Orthorhombic AgAuCuSbTe4 from first principles

This crystal was built from Ag2CuVTe4 (Cmm2; itself a constructed crystal) by replacing 50% of the Ag by Au in an ordered pattern, then replacing V by Sb.

How was it computed?
Structure relaxed by r2SCAN in our DFT code. Relaxed separately: the hybrid HSE06 (our DFT code), PBEsol (our DFT code) and the machine-learned potential PET-MAD-S 1.6.

Computing times, on virtual CPUs of a shared AMD EPYC server
Method | k-points | One run
r2SCAN (our DFT code) | 6×6×6 | 3.1 min on 1 CPU
PBEsol (our DFT code) | 6×6×6 | 2 min on 1 CPU
TASK (VASP) | 6×6×6 | not given
r2SCAN+SOC (our DFT code) | 6×6×6 | 3.4 min on 4 CPUs
HSE06 (our DFT code) | 6×6×6 | 1.9 min on 8 CPUs
HISS (our DFT code) | 6×6×6 | 1.8 min on 8 CPUs
PET-MAD-S 1.6 | n/a | under 1 s on 1 CPU
One run is the wall time to compute the 8-atom cell from scratch, at fixed geometry with those k-points, plus any analysis of its bands, orbitals and charges, which differs between methods.

HSE06 tends to make a metal's bands too wide and its moments too large, so a GGA is often nearer to measurement. The density of states is a broadened average over interpolated bands, and can be 20% or more from the value at the Fermi level itself.

What does the calculation predict?
Property | r2SCAN | HSE06 | PBEsol | PET-MAD-S 1.6
Formation energy (eV/atom) | 0.037 | 0.018 | 0.032 | 0.043
Volume per atom (Å³) | 27.32 | 27.17 | 25.72 | 27.50
Bulk modulus (GPa) | n/a | n/a | 51 | n/a
Density of states at E_F (states/eV per atom) | 0.63 | 0.55 | 0.58 | n/a
Shear modulus (GPa) | n/a | n/a | 21 | n/a
Debye temperature from elasticity (K) | n/a | n/a | 184 | n/a
Highest phonon at Γ (cm⁻¹) | 151 | 151 | 157 | 158

It has no band gap in r2SCAN, and the states at the Fermi level are mainly Te p. It has none in HSE06 or HISS either.

What is known of its stability?
At 0 K, r2SCAN finds no imaginary vibration at the zone centre, though HSE06 finds it unstable, with imaginary vibration at the zone centre (down to 31i cm⁻¹). In r2SCAN it is unstable against its elements.

Where are the atoms?
{"space_group": "P222 (No. 16)", "abc_angstrom": [5.926, 5.974, 6.174], "angles": [90, 90, 90], "sites": [["Sb", "1c", 0, 0.5, 0], ["Cu", "1a", 0, 0, 0], ["Au", "1e", 0.5, 0.5, 0], ["Ag", "1g", 0, 0.5, 0.5], ["Te", "4u", 0.7132, 0.1901, 0.2744]]}